Relaxed structures: P-3m1 Ba3MgNb2O9(10-12) on F-43m InP(100)

1 cell of Ba3MgNb2O9(10-12) on 4 of InP(100), with [1-210] along [001]; the film is strained by +2.2% and −3.8% in the plane and +1.0% along its normal. The learned potential PET-MAD placed the film on the substrate, for up to three pairs of terminations. DFT then relaxed up to 6 Å on each side of the interface, with the rest of the substrate held and the rest of the film rigid, and the same atoms of each slab alone.

The interface (21 Ba, 32 In, 7 Mg, 14 Nb, 63 O and 32 P atoms), relaxed in r2SCAN+rVV10:
169
Lattice="4.162 4.162 0 -8.3241 8.3241 0 0 0 57.6" pbc="T T F"
In -0.001 0.005 7.237
In -4.163 4.167 7.237
P 0.001 2.387 7.444
P 0.001 5.946 7.442
P -4.161 6.549 7.444
P -4.161 10.108 7.442
In -2.08 6.242 8.997
In 2.078 6.243 8.998
In -6.242 10.404 8.997
In -2.084 10.405 8.998
P -2.088 4.161 10.486
P 2.088 4.16 10.486
P -6.25 8.323 10.486
P -2.074 8.322 10.486
In 0 0 11.949
In -4.162 4.162 11.949
In 0 4.162 11.949
In -4.162 8.324 11.949
P 0 2.081 13.421
P -4.162 6.243 13.421
P 0 6.243 13.421
P -4.162 10.405 13.421
In -2.081 2.081 14.892
In 2.081 2.081 14.892
In -6.243 6.243 14.892
In -2.081 6.243 14.892
P -2.081 4.162 16.364
P 2.081 4.162 16.364
P -6.243 8.324 16.364
P -2.081 8.324 16.364
In 0 0 17.835
In -4.162 4.162 17.835
In 0 4.162 17.835
In -4.162 8.324 17.835
P 0 2.081 19.307
P -4.162 6.243 19.307
P 0 6.243 19.307
P -4.162 10.405 19.307
In -2.081 2.081 20.778
In 2.081 2.081 20.778
In -6.243 6.243 20.778
In -2.081 6.243 20.778
P -2.081 4.162 22.25
P 2.081 4.162 22.25
P -6.243 8.324 22.25
P -2.081 8.324 22.25
In 0 0 23.721
In -4.162 4.162 23.721
In 0 4.162 23.721
In -4.162 8.324 23.721
P 0.008 2.083 25.168
P -4.205 6.279 25.221
P -0.058 6.252 25.171
P -4.078 10.361 25.211
In 2.044 6.275 26.592
In -6.206 10.303 26.6
In -2.119 6.326 26.684
In -6.213 6.244 26.816
P 2.387 4.11 27.926
P -2.389 4.232 28.093
P -6.507 8.334 28.343
P -1.755 8.304 28.412
In 0.022 4.085 28.513
In -4.14 8.507 28.97
O -0.72 2.867 30.31
O -4.381 10.285 30.286
O 0.944 5.07 30.433
Ba 3.519 4.57 30.929
Ba 0.794 7.432 31.188
O -4.22 7.835 31.206
Ba -1.997 10.176 31.437
Nb -0.033 4.002 31.633
O 1.573 2.535 31.735
O -1.47 5.259 31.678
Nb -5.389 9.533 31.729
Mg -2.76 6.696 31.865
O -6.497 8.266 32.733
O -1.694 7.85 33.022
O -1.038 2.853 33.08
O 1.034 4.916 33.144
O -3.863 5.612 33.091
O -4.366 10.222 33.09
O 3.514 4.561 34.44
Nb -0.682 8.763 34.417
Ba 1.399 2.508 34.536
Nb 2.181 5.893 34.514
O 0.706 7.359 34.512
Mg -3.402 11.501 34.464
Ba -1.328 5.234 34.568
Ba -4.139 8.005 34.594
O -1.992 10.123 34.61
O -1.035 2.78 35.887
O 1.13 4.949 35.885
O -3.772 5.604 35.952
O -1.69 7.687 35.953
O -6.508 8.427 36.019
O -4.51 10.42 36.02
Nb -5.544 9.459 37.339
O 1.442 2.465 37.447
Mg 0.046 3.868 37.41
Ba 3.517 4.562 37.412
O -1.352 5.268 37.366
Ba 0.737 7.339 37.41
O -4.118 8.027 37.409
Ba -2.035 10.112 37.409
Nb -2.688 6.602 37.48
O -3.722 5.639 38.798
O -1.725 7.632 38.8
O -1.037 2.785 38.933
O 1.126 4.954 38.932
O -6.542 8.377 38.866
O -4.462 10.456 38.865
Ba 1.437 2.478 40.322
O 3.517 4.555 40.322
Ba -1.335 5.252 40.325
Nb 2.091 5.987 40.252
Ba -4.115 8.029 40.323
Mg -0.644 8.72 40.322
O -2.042 10.12 40.279
O 0.752 7.317 40.36
Nb -3.378 11.454 40.392
O -6.576 8.322 41.713
O -4.411 10.491 41.711
O -0.99 2.821 41.778
O 1.093 4.905 41.779
O -3.725 5.644 41.845
O -1.727 7.637 41.846
O 1.43 2.486 43.192
Ba 3.519 4.556 43.236
O -1.335 5.245 43.235
Nb -2.761 6.676 43.165
Ba 0.748 7.329 43.235
Mg -5.496 9.409 43.235
Ba -2.025 10.104 43.237
Nb 0.094 3.82 43.305
O -4.1 8.007 43.273
O -0.939 2.856 44.623
O 1.058 4.849 44.626
O -3.759 5.594 44.692
O -1.68 7.673 44.69
O -6.579 8.327 44.759
O -4.415 10.496 44.758
Ba -1.337 5.215 46.064
O 0.765 7.377 46.064
Ba -4.17 8.091 46.134
O -2.02 10.055 46.124
Nb -3.474 11.555 46.137
Ba 1.473 2.43 46.176
O 3.521 4.561 46.213
Mg 2.157 5.968 46.161
Nb -0.612 8.694 46.182
O 0.919 4.943 47.514
O -3.804 5.524 47.55
O -1.521 7.682 47.587
O -6.509 8.293 47.567
O -4.4 10.45 47.583
O -1.07 2.837 47.876
Mg -2.683 6.612 48.72
O 1.389 2.503 49.004
Nb 0.193 4.069 48.969
Ba 0.874 7.356 48.997
O -4.02 7.979 49.073
Ba -2.118 10.226 49.109
Ba 3.625 4.528 49.296
O -1.461 5.165 49.284
Nb -5.402 9.361 49.313
O 1.151 5.027 50.234
O -6.504 8.365 50.354
O -4.416 10.449 50.362

The strained slab of P-3m1 Ba3MgNb2O9(10-12) alone (21 Ba, 7 Mg, 14 Nb and 63 O atoms), relaxed in r2SCAN+rVV10:
105
Lattice="4.162 4.162 0 -8.3241 8.3241 0 0 0 33.6" pbc="T T F"
O -0.996 2.874 6.768
O 1.084 4.961 6.758
O -4.332 10.532 6.903
Nb -0.003 3.976 7.809
O -4.202 7.914 7.841
Ba 3.487 4.677 7.861
Ba 0.853 7.266 8.015
O 1.465 2.447 8.124
O -1.385 5.356 8.058
Ba -2.003 10.233 8.129
Nb -5.289 9.565 8.155
Mg -2.754 6.688 8.413
O -6.53 8.304 9.24
O 1.083 4.968 9.542
O -1.688 7.853 9.543
O -1.077 2.863 9.561
O -3.835 5.566 9.584
O -4.425 10.282 9.62
Ba 1.389 2.514 10.941
O 3.517 4.566 10.902
Ba -1.279 5.2 10.989
Nb 2.185 5.898 10.992
O 0.69 7.348 10.993
Nb -0.678 8.76 10.954
Mg -3.397 11.528 10.97
Ba -4.156 8.032 11.056
O -1.989 10.14 11.056
O -1.037 2.787 12.367
O 1.128 4.956 12.365
O -3.774 5.61 12.432
O -1.692 7.694 12.433
O -6.51 8.433 12.499
O -4.511 10.426 12.5
O -1.354 5.275 13.846
Nb -5.545 9.465 13.819
O 1.44 2.472 13.927
Mg 0.044 3.874 13.889
Ba 3.515 4.569 13.892
Ba 0.735 7.345 13.89
O -4.12 8.034 13.889
Ba -2.037 10.118 13.889
Nb -2.69 6.609 13.96
O -3.724 5.645 15.277
O -1.726 7.638 15.28
O -6.543 8.383 15.346
O -4.464 10.462 15.345
O -1.039 2.792 15.413
O 1.125 4.961 15.412
Nb 2.089 5.993 16.732
Ba 1.436 2.484 16.802
O 3.515 4.561 16.802
Ba -1.337 5.258 16.804
O 0.75 7.323 16.84
Ba -4.117 8.035 16.803
Mg -0.646 8.726 16.802
O -2.044 10.126 16.759
Nb -3.38 11.46 16.872
O -6.578 8.328 18.193
O -4.413 10.497 18.19
O -0.992 2.828 18.257
O 1.091 4.911 18.259
O -3.727 5.65 18.325
O -1.729 7.644 18.326
Nb -2.763 6.683 19.645
O 1.428 2.492 19.672
Ba 3.518 4.563 19.715
O -1.337 5.251 19.715
Ba 0.746 7.336 19.715
Mg -5.497 9.416 19.715
Ba -2.027 10.11 19.717
Nb 0.092 3.826 19.785
O -4.102 8.013 19.753
O -0.941 2.863 21.103
O 1.056 4.856 21.105
O -3.761 5.601 21.172
O -1.681 7.679 21.17
O -6.581 8.333 21.239
O -4.417 10.502 21.238
Ba -1.339 5.221 22.543
O 0.763 7.383 22.543
Mg 2.155 5.975 22.641
Ba -4.172 8.098 22.613
O -2.022 10.061 22.604
Nb -3.476 11.561 22.617
Ba 1.472 2.437 22.656
O 3.519 4.567 22.693
Nb -0.614 8.7 22.662
O 0.917 4.949 23.994
O -3.806 5.53 24.03
O -6.511 8.3 24.047
O -1.523 7.689 24.067
O -4.402 10.456 24.063
O -1.072 2.843 24.356
Mg -2.685 6.619 25.2
Nb 0.191 4.075 25.449
O 1.388 2.509 25.484
Ba 0.872 7.363 25.477
O -4.021 7.986 25.552
Ba -2.12 10.233 25.589
Ba 3.623 4.534 25.776
O -1.463 5.171 25.764
Nb -5.404 9.367 25.793
O 1.149 5.033 26.714
O -6.505 8.372 26.834
O -4.418 10.456 26.842

The interface (21 Ba, 32 In, 7 Mg, 14 Nb, 63 O and 32 P atoms), relaxed in r2SCAN+rVV10:
169
Lattice="4.162 4.162 0 -8.3241 8.3241 0 0 0 57.6" pbc="T T F"
P 0.004 6.188 6.536
P -4.158 10.35 6.536
In -1.606 6.25 8.358
In 1.603 6.253 8.369
In -5.768 10.412 8.358
In -2.56 10.415 8.369
P -2.086 4.17 9.77
P 2.081 4.167 9.767
P -6.248 8.332 9.77
P -2.081 8.329 9.767
In -0.003 0.025 11.265
In -0.002 4.137 11.261
In -4.165 4.187 11.265
In -4.164 8.3 11.261
P 0 2.081 12.729
P -4.162 6.243 12.729
P 0 6.243 12.729
P -4.162 10.405 12.729
In -2.081 2.081 14.201
In 2.081 2.081 14.201
In -6.243 6.243 14.201
In -2.081 6.243 14.201
P -2.081 4.162 15.672
P 2.081 4.162 15.672
P -6.243 8.324 15.672
P -2.081 8.324 15.672
In 0 0 17.144
In -4.162 4.162 17.144
In 0 4.162 17.144
In -4.162 8.324 17.144
P 0 2.081 18.615
P -4.162 6.243 18.615
P 0 6.243 18.615
P -4.162 10.405 18.615
In -2.081 2.081 20.087
In 2.081 2.081 20.087
In -6.243 6.243 20.087
In -2.081 6.243 20.087
P -2.081 4.162 21.558
P 2.081 4.162 21.558
P -6.243 8.324 21.558
P -2.081 8.324 21.558
In 0 0 23.03
In -4.162 4.162 23.03
In 0 4.162 23.03
In -4.162 8.324 23.03
P 0 2.081 24.502
P -4.162 6.243 24.502
P 0 6.243 24.502
P -4.162 10.405 24.502
In 2.075 2.188 25.91
In 2.053 6.232 26.022
In -2.077 6.253 25.965
In -2.068 10.324 26.005
P -5.97 8.393 27.229
P 2.003 4.146 27.543
P -2.088 4.2 27.49
P -1.959 8.226 27.536
In 0.224 0.237 28.435
In -4.027 8.095 29.004
In -0.173 3.951 29.134
In -4.023 4.548 29.099
P -5.479 6.356 30.066
P -0.085 1.737 30.294
O -0.725 5.382 30.711
O -3.054 3.789 30.947
O -3.648 8.757 30.99
Nb -1.867 4.728 32.12
Ba 1.528 5.541 32.298
Ba -3.889 11.062 32.26
O -3.116 6.234 32.398
Nb -4.629 7.688 32.352
Ba -1.217 8.242 32.36
O -6.076 8.894 32.372
Mg 0.868 2.012 32.581
O -0.582 3.411 32.589
O -5.681 6.494 33.536
O 2.05 3.108 33.749
O -0.79 5.863 33.716
O -3.672 8.585 33.742
O -2.976 3.73 33.752
O -0.179 0.908 33.852
Ba -0.55 3.44 35.242
Nb 3.012 4.054 35.164
O 1.589 5.458 35.218
Ba -3.262 6.147 35.185
Nb 0.143 6.907 35.249
O -1.196 8.245 35.19
Ba -6.027 8.921 35.234
Mg -2.58 9.639 35.215
O -3.965 11.041 35.256
O -2.978 3.699 36.594
O -0.809 5.864 36.592
O -0.155 0.961 36.659
O 1.929 3.044 36.661
O -5.656 6.55 36.727
O -3.663 8.548 36.728
Nb -4.624 7.514 38.047
O -0.49 3.381 38.074
Mg -1.89 4.779 38.117
Ba 1.581 5.471 38.117
Ba -1.196 8.25 38.119
O -6.055 8.94 38.116
Ba -3.97 11.023 38.117
Nb 0.844 2.045 38.187
O -3.293 6.175 38.155
O -0.119 1.012 39.505
O 1.874 3.009 39.507
O -2.973 3.696 39.641
O -0.804 5.86 39.639
O -5.706 6.516 39.574
O -3.627 8.596 39.572
Ba -0.506 3.398 41.032
Mg 2.961 4.09 41.03
Ba -3.281 6.171 41.029
Nb 0.228 6.824 40.959
O -1.204 8.25 41.029
Ba -6.054 8.943 41.03
O -3.962 11.015 40.986
O 1.558 5.485 41.068
Nb -2.628 9.68 41.1
O -5.761 6.481 42.42
O -3.592 8.646 42.418
O -2.937 3.744 42.485
O -0.854 5.826 42.486
O -0.114 1.008 42.552
O 1.879 3.006 42.554
Nb 0.918 1.973 43.872
O -0.514 3.398 43.942
Ba 1.571 5.481 43.942
O -3.273 6.164 43.899
Mg -4.673 7.562 43.943
Ba -1.202 8.253 43.943
Ba -3.979 11.033 43.945
Nb -1.939 4.828 44.013
O -6.076 8.958 43.98
O -2.902 3.794 45.331
O -0.909 5.792 45.333
O -0.164 0.974 45.399
O 1.915 3.054 45.398
O -5.755 6.479 45.466
O -3.587 8.643 45.465
Ba -0.543 3.396 46.771
O 1.618 5.498 46.771
Ba -5.991 8.887 46.841
Nb -2.528 9.584 46.844
O -4.027 11.038 46.831
Nb 2.935 4.121 46.889
Ba -3.328 6.207 46.883
Mg 0.21 6.89 46.869
O -1.197 8.254 46.92
O -0.815 5.652 48.222
O -0.234 0.929 48.258
O 1.924 3.212 48.294
O -5.789 6.549 48.274
O -3.633 8.658 48.29
O -2.922 3.664 48.584
Mg 0.854 2.05 49.427
Nb -1.689 4.927 49.677
Ba 1.598 5.607 49.704
O -3.256 6.123 49.712
O -6.103 9.038 49.78
Ba -3.856 10.94 49.817
O -0.594 3.273 49.991
Nb -4.722 7.655 50.02
Ba -1.231 8.358 50.004
O -0.732 5.884 50.941
O -5.717 6.554 51.061
O -3.633 8.641 51.069
